Relaxed structures from a DFT study of SiH2(NHtBu)2 adsorbed on Si(111), with one H on each top Si atom

They can include metastable forms and reference structures, such as a clean host or a free molecule. Learned potentials proposed many of the starting structures, and made any amorphous part.

A slab (C8H46N2Si73), relaxed in r2SCAN+rVV10 with the first 36 atoms held:
129
Lattice="13.3149 0 0 -6.6574 11.531 0 0 0 34" pbc="T T F"
H 4.438 0 5
H 11.096 0 5
H 1.11 1.922 5
H 7.767 1.922 5
H -2.219 3.844 5
H 4.438 3.844 5
H 1.11 5.766 5
H 7.767 5.766 5
H -2.219 7.687 5
H 4.438 7.687 5
H -5.548 9.609 5
H 1.11 9.609 5
Si 4.438 0 6.496
Si 11.096 0 6.496
Si 1.11 1.922 6.496
Si 7.767 1.922 6.496
Si -2.219 3.844 6.496
Si 4.438 3.844 6.496
Si 1.11 5.766 6.496
Si 7.767 5.766 6.496
Si -2.219 7.687 6.496
Si 4.438 7.687 6.496
Si -5.548 9.609 6.496
Si 1.11 9.609 6.496
Si 0 0 7.28
Si 6.657 0 7.28
Si 3.329 1.922 7.28
Si 9.986 1.922 7.28
Si 0 3.844 7.28
Si 6.657 3.844 7.28
Si -3.329 5.766 7.28
Si 3.329 5.766 7.28
Si 0 7.687 7.28
Si 6.657 7.687 7.28
Si -3.329 9.609 7.28
Si 3.329 9.609 7.28
Si 0.002 0 9.629
Si 6.655 0.004 9.63
Si 3.329 1.924 9.636
Si 9.979 1.922 9.624
Si 0.005 3.844 9.631
Si 6.656 3.84 9.63
Si -3.33 5.765 9.629
Si 3.326 5.76 9.632
Si 0.003 7.682 9.625
Si 6.66 7.692 9.624
Si -3.33 9.61 9.629
Si 3.328 9.61 9.628
Si 2.221 0.001 10.424
Si 8.874 0 10.416
Si 5.545 1.923 10.435
Si 12.199 1.922 10.395
Si 2.22 3.841 10.444
Si 8.875 3.844 10.417
Si -1.11 5.764 10.413
Si 5.551 5.771 10.396
Si -4.437 7.688 10.417
Si 2.221 7.686 10.414
Si -1.106 9.604 10.398
Si 5.547 9.61 10.413
Si 12.195 1.921 12.735
Si 5.553 5.774 12.736
Si -1.105 9.601 12.74
Si 8.874 -0.001 12.769
Si 5.545 1.923 12.797
Si 2.223 3.841 12.812
Si 8.876 3.843 12.77
Si -1.11 5.764 12.763
Si -4.436 7.686 12.77
Si 2.221 7.688 12.764
Si 5.544 9.61 12.764
Si -4.435 11.529 12.78
Si 11.096 0.004 13.52
Si 1.082 1.91 13.526
Si 7.77 1.921 13.539
Si -2.216 3.839 13.521
Si 4.459 3.87 13.542
Si 1.105 5.775 13.535
Si 7.763 5.766 13.523
Si -2.214 7.689 13.523
Si 4.441 7.684 13.521
Si 1.106 9.607 13.522
Si 7.763 9.607 13.525
Si -2.208 11.508 13.528
H 11.11 0.017 15.017
H 0.962 1.868 15.012
H 7.784 1.921 15.034
H -2.203 3.827 15.018
H 4.534 3.979 15.028
H 1.088 5.81 15.03
H 7.745 5.767 15.019
H -2.203 7.696 15.019
H 4.449 7.671 15.018
H 1.092 9.605 15.019
H 7.751 9.607 15.024
H -2.171 11.404 15.016
H 3.29 2.07 15.552
H 2 0.162 16.447
H 1.489 3.699 16.398
H 3.253 5.443 16.763
H -3.679 9.332 16.764
H 5.078 1.349 17.034
Si 3.638 1.727 16.956
N 2.552 0.433 17.252
H -2.199 10.035 17.429
C 1.276 3.7 17.47
H 0.905 2.711 17.748
H 0.488 4.434 17.651
C -3.213 9.711 17.677
H 7.369 10.064 17.661
C 3.023 5.445 17.83
N 3.572 3.067 18.015
H 2.271 6.215 18.022
C -4.025 10.882 18.242
C 2.524 4.064 18.268
H 3.931 5.716 18.374
H -3.148 8.887 18.393
H 4.443 3.307 18.467
C -5.445 10.417 18.566
H -6.028 11.241 18.98
H 4.324 0.21 19.307
H -5.434 9.596 19.286
C -3.355 11.409 19.509
C 2.193 4.084 19.762
H 2.746 0.723 19.918
H 1.44 4.843 19.988
H 1.813 3.111 20.078
H -3.307 10.621 20.262
H 3.086 4.309 20.35

A slab (C8H46N2Si73), relaxed in r2SCAN+rVV10 with the first 36 atoms held:
129
Lattice="13.3149 0 0 -6.6574 11.531 0 0 0 34" pbc="T T F"
H 4.438 0 5
H 11.096 0 5
H 1.11 1.922 5
H 7.767 1.922 5
H -2.219 3.844 5
H 4.438 3.844 5
H 1.11 5.766 5
H 7.767 5.766 5
H -2.219 7.687 5
H 4.438 7.687 5
H -5.548 9.609 5
H 1.11 9.609 5
Si 4.438 0 6.496
Si 11.096 0 6.496
Si 1.11 1.922 6.496
Si 7.767 1.922 6.496
Si -2.219 3.844 6.496
Si 4.438 3.844 6.496
Si 1.11 5.766 6.496
Si 7.767 5.766 6.496
Si -2.219 7.687 6.496
Si 4.438 7.687 6.496
Si -5.548 9.609 6.496
Si 1.11 9.609 6.496
Si 0 0 7.28
Si 6.657 0 7.28
Si 3.329 1.922 7.28
Si 9.986 1.922 7.28
Si 0 3.844 7.28
Si 6.657 3.844 7.28
Si -3.329 5.766 7.28
Si 3.329 5.766 7.28
Si 0 7.687 7.28
Si 6.657 7.687 7.28
Si -3.329 9.609 7.28
Si 3.329 9.609 7.28
Si 0.001 0 9.629
Si 3.327 1.92 9.629
Si 9.986 1.923 9.629
Si 0.001 3.84 9.626
Si 6.66 3.848 9.626
Si -3.331 5.768 9.63
Si 3.33 5.765 9.628
Si -0.003 7.69 9.631
Si 6.662 7.686 9.631
Si -3.328 9.607 9.636
Si 3.323 9.608 9.624
Si -0.003 11.527 9.63
Si 8.874 0.001 10.411
Si -1.109 1.92 10.418
Si 5.55 1.926 10.4
Si 2.22 3.843 10.413
Si 8.877 3.845 10.417
Si -1.108 5.761 10.402
Si 5.549 5.767 10.416
Si -4.436 7.689 10.434
Si 2.218 7.686 10.412
Si -1.112 9.609 10.438
Si 5.542 9.608 10.398
Si -4.438 11.529 10.424
Si 5.55 1.928 12.742
Si -1.107 5.759 12.745
Si 5.538 9.608 12.74
Si 8.875 0.001 12.761
Si 12.203 1.919 12.771
Si 2.221 3.845 12.764
Si 8.876 3.844 12.77
Si 5.549 5.766 12.769
Si -4.436 7.688 12.794
Si 2.219 7.684 12.763
Si -1.112 9.607 12.802
Si -4.439 11.527 12.78
Si 4.444 0.022 13.529
Si 1.111 1.925 13.525
Si 7.763 1.921 13.522
Si -2.217 3.846 13.525
Si 4.441 3.841 13.522
Si 1.106 5.764 13.522
Si 7.766 5.763 13.539
Si -2.207 7.664 13.545
Si 4.439 7.69 13.522
Si 1.119 9.608 13.53
Si 7.742 9.61 13.525
Si 4.435 11.525 13.521
H 4.466 0.118 15.018
H 1.118 1.937 15.023
H 7.75 1.914 15.019
H 4.443 3.827 15.019
H -2.21 3.857 15.021
H 1.096 5.764 15.018
H 7.759 5.752 15.034
H -2.157 7.575 15.035
H 4.443 7.704 15.019
H 1.157 9.604 15.025
H 7.641 9.627 15.013
H 4.428 11.511 15.017
H -3.209 9.598 15.707
H 2.303 0.112 16.529
H -0.774 9.91 16.534
H -0.206 0.475 16.647
H -4.796 8.362 17.081
Si -3.781 9.454 17.069
H 6.253 10.346 17.221
N -4.431 11.023 17.326
H -1.555 11.256 17.382
C -0.858 10.422 17.495
C 6.458 11.371 17.537
H 1.465 2.019 17.779
H -0.204 7.791 17.777
H 0.12 10.831 17.753
H 12.305 0.17 18.193
N -2.622 8.885 18.188
C -5.498 11.455 18.24
C -1.329 9.457 18.58
C 1.433 1.369 18.658
C -0.317 8.32 18.725
H -2.886 8.093 18.755
H 0.659 8.702 19.033
H 2.394 1.442 19.17
H 7.603 9.517 19.202
H 0.651 1.741 19.323
H -0.65 7.602 19.48
C -5.502 10.554 19.473
H -2.166 11.038 19.8
C -1.462 10.21 19.909
H -4.539 10.589 19.984
H -0.5 10.612 20.234
H -6.278 10.879 20.168
H -1.835 9.543 20.691

A slab (C8H46N2Si73), relaxed in r2SCAN+rVV10 with the first 36 atoms held:
129
Lattice="13.3149 0 0 -6.6574 11.531 0 0 0 34" pbc="T T F"
H 4.438 0 5
H 11.096 0 5
H 1.11 1.922 5
H 7.767 1.922 5
H -2.219 3.844 5
H 4.438 3.844 5
H 1.11 5.766 5
H 7.767 5.766 5
H -2.219 7.687 5
H 4.438 7.687 5
H -5.548 9.609 5
H 1.11 9.609 5
Si 4.438 0 6.496
Si 11.096 0 6.496
Si 1.11 1.922 6.496
Si 7.767 1.922 6.496
Si -2.219 3.844 6.496
Si 4.438 3.844 6.496
Si 1.11 5.766 6.496
Si 7.767 5.766 6.496
Si -2.219 7.687 6.496
Si 4.438 7.687 6.496
Si -5.548 9.609 6.496
Si 1.11 9.609 6.496
Si 0 0 7.28
Si 6.657 0 7.28
Si 3.329 1.922 7.28
Si 9.986 1.922 7.28
Si 0 3.844 7.28
Si 6.657 3.844 7.28
Si -3.329 5.766 7.28
Si 3.329 5.766 7.28
Si 0 7.687 7.28
Si 6.657 7.687 7.28
Si -3.329 9.609 7.28
Si 3.329 9.609 7.28
Si 0.003 0 9.632
Si 3.324 1.918 9.632
Si 9.984 1.921 9.628
Si 0 3.843 9.628
Si 6.658 3.846 9.627
Si -3.329 5.765 9.627
Si 3.328 5.766 9.628
Si -0.001 7.687 9.628
Si 6.657 7.689 9.628
Si -3.332 9.613 9.632
Si 3.328 9.61 9.628
Si 0 11.529 9.628
Si 2.217 0 10.442
Si 8.876 0 10.417
Si 5.548 1.922 10.403
Si 12.203 1.921 10.411
Si 2.22 3.845 10.415
Si 8.876 3.844 10.416
Si -1.11 5.765 10.412
Si 5.548 5.767 10.413
Si -4.437 7.687 10.412
Si 2.219 7.689 10.414
Si -1.111 9.608 10.415
Si 5.546 9.61 10.413
Si 5.552 1.92 12.748
Si 2.215 -0.001 12.807
Si 8.878 0 12.769
Si 12.201 1.923 12.76
Si 2.216 3.847 12.767
Si 8.876 3.844 12.768
Si -1.112 5.765 12.761
Si 5.549 5.769 12.764
Si 2.217 7.689 12.765
Si 8.876 7.686 12.761
Si -1.109 9.608 12.766
Si 5.545 9.607 12.762
Si 4.45 0.005 13.527
Si 11.098 0 13.529
Si 1.099 1.934 13.534
Si 7.765 1.922 13.526
Si -2.219 3.844 13.527
Si 4.443 3.841 13.51
Si 1.105 5.77 13.526
Si 7.768 5.766 13.527
Si -2.22 7.686 13.525
Si 4.436 7.688 13.527
Si 1.109 9.61 13.529
Si 7.758 9.594 13.538
H 4.511 0.025 15.02
H 11.103 0.001 15.025
H 7.752 1.923 15.022
H 1.067 1.99 15.026
H -2.214 3.843 15.023
H 4.465 3.83 15.006
H 1.094 5.781 15.021
H 7.766 5.769 15.023
H -2.217 7.678 15.021
H 4.437 7.686 15.024
H 7.727 9.536 15.03
H 1.106 9.608 15.026
H -4.419 11.387 16.013
H 3.581 1.926 16.497
H 2.621 4.297 16.471
H -3.145 9.218 16.91
H -2.133 10.635 17.241
Si 1.985 0.449 17.347
H 1.166 3.711 17.285
N 3.076 1.778 17.362
H 4.921 3.724 17.411
C 2.184 4.071 17.447
H 0.557 0.855 17.475
C -2.528 9.709 17.666
H -1.681 9.061 17.898
H 2.138 5 18.02
C 3.02 3.007 18.168
C 4.445 3.521 18.374
N -4.509 10.804 18.579
H -4.45 8.133 18.791
H 5.045 2.777 18.901
C -3.34 9.987 18.929
H 4.447 4.448 18.951
H -5.206 10.815 19.31
H 1.362 2.339 19.408
H 4.562 0.121 19.531
C 2.389 2.694 19.523
C -3.836 8.667 19.519
H -2.998 8.029 19.807
C -2.457 10.713 19.952
H 2.961 1.931 20.052
H 2.36 3.596 20.136
H -1.596 10.102 20.235
H -4.441 8.849 20.411
H -3.027 10.938 20.857
